Relaxed point defects in In8SeS5Cl6 (Cm)

Each is one defect in a periodic cell, named by the atoms that it adds and removes. Nearby atoms may have rearranged, and its site needn't be the most stable one. Unless it was free, the lattice is the bulk crystal's, which may come from another functional.

One S vacancy (Cl18In24S14Se3, charge +2), relaxed in r2SCAN+rVV10:
59
Lattice="0 -11.2861 0 9.9434 -5.6431 -0.0185 -2.235 0 13.8753" pbc="T T T"
In 3.326 -9.474 0.043
In 6.407 -3.885 0.05
In 3.132 -12.86 0.141
In 6.464 -7.412 0.192
S 2.162 -3.926 1.344
S 8.583 -15.044 1.411
S 5.308 -13.131 1.364
S 8.783 -7.435 1.374
S 5.5 -9.498 1.51
Se 8.944 -11.376 1.659
Se 5.397 -5.616 1.848
Se 2.195 -11.025 1.87
In 7.702 -5.54 3.105
In 4.468 -11.351 3.211
In 1.237 -5.331 3.25
Cl 1.279 -7.768 3.582
Cl 6.706 -11.737 4.29
Cl -0.029 -11.23 4.405
Cl 6.989 -7.614 4.418
Cl 3.399 -13.017 4.733
Cl 3.255 -5.231 4.816
Cl -0.091 -4.102 4.887
Cl 4.071 -9.508 4.968
Cl 6.981 -15.352 5.096
In -0.424 -8.802 5.926
In 6.543 -9.768 6.218
In 8.9 -7.252 6.448
In 2.707 -7.472 6.461
In 5.564 -13.345 6.703
In 2.13 -3.432 7.019
In 1.931 -10.844 7.584
In -1.197 -5.975 7.814
In 6.017 -7.107 8.108
Cl 4.51 -4.424 8.656
Cl 4.404 -11.155 8.894
Cl 1.218 -5.553 9.155
Cl 1.023 -1.646 9.331
Cl 7.614 -9.466 9.499
Cl 0.662 -9.285 9.473
Cl 7.357 -13.106 9.558
Cl 7.617 -5.521 9.64
Cl 3.941 -7.767 9.759
In 3.337 -5.5 10.582
In 6.178 -11.179 10.67
In -0.121 -11.269 10.776
S 2.282 -3.72 12.146
S 5.275 -13.057 12.315
S 1.965 -11.215 12.311
S -1.386 -5.636 12.27
S 5.377 -9.457 12.427
S 5.215 -5.698 12.369
S -1.1 -1.782 12.505
S -1.207 -9.363 12.68
S 1.977 -7.44 12.712
In 0.844 -5.352 13.34
In 7.402 -13.097 13.653
In 7.548 -9.457 13.824
In 7.448 -5.596 13.761
In 4.263 -11.281 13.858

One S vacancy (Cl18In24S14Se3), loosely relaxed in r2SCAN+rVV10:
59
Lattice="0 -11.2861 0 9.9434 -5.6431 -0.0185 -2.235 0 13.8753" pbc="T T T"
In 9.843 -9.484 -0.013
In 6.521 -7.485 0.057
In 6.383 -3.936 0.134
In 3.122 -1.784 0.142
S 2.234 -3.973 1.183
S 5.413 -13.119 1.345
S 8.773 -7.464 1.349
S 8.606 -15.079 1.388
S 5.497 -9.554 1.434
Se 8.909 -11.481 1.517
Se 2.205 -11.162 1.758
Se 5.383 -5.748 1.794
In 7.705 -5.601 3.025
In 4.508 -11.257 3.158
In 1.522 -6.305 3.459
Cl -0.071 -11.264 4.323
Cl 6.968 -7.717 4.321
Cl 0.428 -3.854 4.296
Cl 3.507 -9.338 4.505
Cl 3.558 -13.089 4.59
Cl 6.574 -11.233 4.618
Cl 6.846 -15.2 4.712
Cl 3.451 -5.753 5.827
Cl -0.082 -7.368 5.925
In -0.88 -2.09 6.105
In 5.509 -9.11 6.399
In 5.706 -13.261 6.605
In 2.092 -3.534 6.57
In -1.055 -9.844 6.711
In 2.396 -7.968 7.272
In 1.916 -11.288 7.445
In 6.17 -6.163 7.676
In -0.826 -4.92 7.713
Cl 4.385 -11.203 8.892
Cl 4.573 -3.936 8.854
Cl 7.728 -12.591 8.974
Cl 1.394 -5.872 9.273
Cl 0.842 -1.92 9.294
Cl 0.931 -9.531 9.542
Cl 7.407 -9.143 9.453
Cl 4.414 -7.454 9.543
Cl 7.656 -5.257 9.808
In 6.301 -11.108 10.537
In 3.52 -5.371 10.55
In -0.077 -11.463 10.755
S 5.384 -13.032 12.011
S -1.379 -5.575 12.125
S 2.374 -3.704 12.109
S 1.963 -11.401 12.318
S 5.406 -9.445 12.411
S 5.265 -5.634 12.401
S -1.187 -1.748 12.455
S 2.028 -7.472 12.608
S -1.121 -9.315 12.679
In 0.878 -5.367 13.194
In 7.417 -13.081 13.464
In 4.416 -11.36 13.806
In 1.156 -9.559 13.836
In 7.53 -5.585 13.798

One S vacancy (Cl18In24S14Se3, charge -2), relaxed in r2SCAN+rVV10:
59
Lattice="0 -11.2861 0 9.9434 -5.6431 -0.0185 -2.235 0 13.8753" pbc="T T T"
In 3.403 -9.563 0.002
In 9.848 -5.602 -0.01
In 6.674 -11.338 0.108
In 6.609 -7.487 0.135
In 6.53 -3.832 0.072
In 3.175 -13.071 0.2
S 2.212 -3.933 1.217
S 8.768 -15.082 1.443
S 8.863 -7.481 1.436
S 5.405 -13.083 1.528
Se 8.98 -11.465 1.59
S 5.485 -9.518 1.571
Se 2.178 -11.143 1.759
Se 5.474 -5.643 1.756
In 7.784 -5.565 3.02
In 4.495 -11.238 3.237
In 1.667 -6.228 3.321
Cl 0.479 -3.878 4.282
Cl -0.038 -11.263 4.363
Cl 6.948 -7.609 4.37
Cl 3.399 -9.354 4.54
Cl 6.926 -15.026 4.551
Cl 3.38 -12.998 4.636
Cl 6.443 -11.207 4.949
Cl 0.11 -7.452 5.584
Cl 3.435 -5.712 5.821
In -0.855 -2.029 6.127
In 5.467 -13.499 6.613
In 5.395 -8.962 6.592
In 2.008 -3.554 6.663
In 8.781 -15.246 6.825
In 1.671 -11.217 7.208
In 2.368 -7.95 7.282
In -0.75 -5.077 7.423
In 6.061 -5.955 7.611
Cl 4.232 -11.233 8.072
Cl 7.942 -12.838 8.424
Cl 7.481 -9.19 8.952
Cl 4.493 -3.935 9.106
Cl 1.415 -5.904 9.259
Cl 0.983 -1.852 9.339
Cl 0.986 -9.494 9.613
Cl 4.451 -7.495 9.587
Cl 7.707 -5.367 9.798
In 6.149 -11.202 10.328
In 3.468 -5.506 10.716
In -0.014 -11.443 10.805
S -1.394 -5.634 12.12
S 2.269 -3.784 12.149
S 5.177 -13.267 12.394
S 2.021 -11.404 12.378
S 5.34 -5.677 12.441
S 5.341 -9.41 12.543
S -1.139 -1.771 12.479
S -1.096 -9.323 12.656
S 2.062 -7.479 12.697
In 0.802 -5.421 13.257
In 7.404 -13.103 13.494
In 7.596 -9.49 13.828

One S vacancy (Cl18In24S14Se3, charge +2), relaxed in HSE06:
59
Lattice="0 -11.2861 0 9.9434 -5.6431 -0.0185 -2.235 0 13.8753" pbc="T T T"
In 6.545 -11.304 -0.007
In 3.315 -9.461 0.116
In 3.073 -12.809 0.177
In 6.342 -3.928 0.168
In 6.408 -7.424 0.31
S 5.256 -13.131 1.323
S 2.142 -3.957 1.285
S 8.752 -7.471 1.372
S 8.524 -15.066 1.467
S 5.529 -9.567 1.52
Se 8.969 -11.439 1.564
Se 2.222 -11.004 1.916
Se 5.355 -5.634 1.952
In 4.489 -11.397 3.22
In 7.665 -5.492 3.153
In 1.32 -5.324 3.191
Cl 1.525 -7.728 3.343
Cl 6.745 -11.791 4.211
Cl -0.038 -11.274 4.381
Cl 7.002 -7.582 4.459
Cl 3.419 -13.079 4.675
Cl -0.094 -4.234 4.827
Cl 3.233 -5.194 4.903
Cl 4.097 -9.603 5.012
Cl 7.068 -15.365 5.226
In -0.298 -8.746 5.726
In 6.595 -9.838 6.151
In 2.807 -7.456 6.507
In -0.974 -1.696 6.452
In 5.565 -13.292 6.752
In 2.1 -3.352 7.016
In 1.847 -10.906 7.554
In -1.157 -5.99 7.846
In 6.067 -7.124 8.125
Cl 4.591 -4.286 8.653
Cl 4.332 -11.099 8.864
Cl 1.35 -5.45 9.04
Cl 7.543 -9.496 9.449
Cl 0.634 -9.329 9.436
Cl 0.992 -1.667 9.387
Cl 7.273 -13.084 9.533
Cl 7.621 -5.536 9.702
Cl 3.937 -7.617 9.801
In 6.074 -11.17 10.648
In 3.441 -5.333 10.558
In -0.122 -11.276 10.81
S -1.405 -5.592 12.194
S 2.309 -3.746 12.167
S 5.251 -13.058 12.28
S 1.896 -11.19 12.36
S 5.348 -9.48 12.398
S 5.152 -5.709 12.474
S -1.129 -1.757 12.558
S -1.234 -9.383 12.765
S 1.946 -7.449 12.842
In 0.788 -5.353 13.26
In 7.41 -13.074 13.528
In 7.499 -9.458 13.786
In 7.367 -5.597 13.793

One S vacancy (Cl18In24S14Se3), loosely relaxed in HSE06:
59
Lattice="0 -11.2861 0 9.9434 -5.6431 -0.0185 -2.235 0 13.8753" pbc="T T T"
In 9.829 -9.502 -0.007
In 6.506 -7.477 0.093
In 3.101 -13.038 0.165
In 6.357 -3.958 0.157
S 2.233 -3.959 1.145
S 5.409 -13.115 1.299
S 8.768 -7.468 1.333
S 8.585 -15.087 1.37
S 5.503 -9.575 1.411
Se 8.926 -11.508 1.511
Se 2.213 -11.135 1.769
Se 5.377 -5.751 1.821
In 7.7 -5.582 3.02
In 4.509 -11.246 3.142
In 1.532 -6.297 3.455
Cl -0.076 -11.246 4.287
Cl 6.982 -7.691 4.316
Cl 0.413 -3.865 4.321
Cl 3.514 -9.35 4.501
Cl 3.571 -13.085 4.553
Cl 6.561 -11.238 4.58
Cl 6.842 -15.206 4.721
Cl 3.461 -5.76 5.849
Cl -0.085 -7.373 5.93
In -0.865 -2.069 6.104
In 5.515 -9.132 6.39
In 2.117 -3.535 6.544
In 5.697 -13.249 6.621
In -1.045 -9.814 6.713
In 2.402 -7.96 7.316
In 1.923 -11.329 7.416
In 6.211 -6.173 7.677
In -0.829 -4.956 7.71
Cl 4.407 -11.191 8.877
Cl 4.598 -3.925 8.861
Cl 7.712 -12.59 8.996
Cl 1.433 -5.874 9.277
Cl 0.832 -1.935 9.288
Cl 7.381 -9.16 9.446
Cl 0.922 -9.578 9.539
Cl 4.429 -7.431 9.562
Cl 7.668 -16.537 9.844
In 6.283 -11.094 10.546
In 3.552 -5.342 10.55
In -0.071 -11.5 10.76
S 5.38 -13.006 11.999
S -1.379 -5.554 12.117
S 2.392 -3.722 12.108
S 1.937 -11.407 12.327
S 5.409 -9.444 12.432
S 5.245 -5.644 12.425
S -1.191 -1.735 12.481
S -1.141 -9.316 12.708
S 2.015 -7.481 12.669
In 0.869 -5.36 13.163
In 7.419 -13.064 13.429
In 4.435 -11.362 13.802
In 1.148 -9.568 13.833
In 7.504 -5.582 13.786

One S vacancy (Cl18In24S14Se3, charge -2), loosely relaxed in HSE06:
59
Lattice="0 -11.2861 0 9.9434 -5.6431 -0.0185 -2.235 0 13.8753" pbc="T T T"
In 3.4 -9.57 0.005
In 9.836 -5.597 -0.008
In 6.679 -11.351 0.141
In 6.527 -3.835 0.068
In 3.144 -13.046 0.237
In 6.603 -7.486 0.151
S 2.214 -3.938 1.183
S 8.738 -15.098 1.436
S 8.856 -7.463 1.432
S 5.377 -13.082 1.521
Se 9.002 -11.487 1.569
S 5.473 -9.54 1.566
Se 2.178 -11.118 1.775
Se 5.49 -5.633 1.753
In 7.779 -5.551 3.022
In 4.496 -11.233 3.228
In 1.682 -6.233 3.34
Cl 0.495 -3.868 4.299
Cl -0.048 -11.257 4.352
Cl 6.952 -7.576 4.359
Cl 3.4 -9.362 4.533
Cl 6.928 -15.044 4.562
Cl 3.394 -12.995 4.613
Cl 6.438 -11.213 4.888
Cl 0.123 -7.449 5.585
Cl 3.463 -5.728 5.853
In -0.878 -2.018 6.126
In 5.466 -13.513 6.613
In 5.391 -8.992 6.558
In 2.034 -3.558 6.642
In 8.783 -15.216 6.821
In 1.66 -11.243 7.184
In 2.364 -7.956 7.317
In -0.739 -5.067 7.451
In 6.107 -5.968 7.601
Cl 4.227 -11.239 7.99
Cl 7.951 -12.827 8.416
Cl 7.484 -9.16 8.917
Cl 4.531 -3.924 9.106
Cl 1.441 -5.916 9.291
Cl 0.97 -1.877 9.314
Cl 0.978 -9.554 9.618
Cl 4.462 -7.472 9.594
Cl 7.735 -5.345 9.826
In 6.116 -11.174 10.309
In 3.502 -5.475 10.704
In -0.005 -11.499 10.797
S -1.417 -5.601 12.124
S 2.293 -3.804 12.149
S 5.167 -13.255 12.414
S 1.986 -11.423 12.403
S 5.328 -5.687 12.457
S -1.141 -1.755 12.503
S 5.332 -9.416 12.599
S -1.109 -9.318 12.69
S 2.041 -7.485 12.754
In 0.791 -5.412 13.218
In 7.404 -13.096 13.459
In 7.586 -9.489 13.853
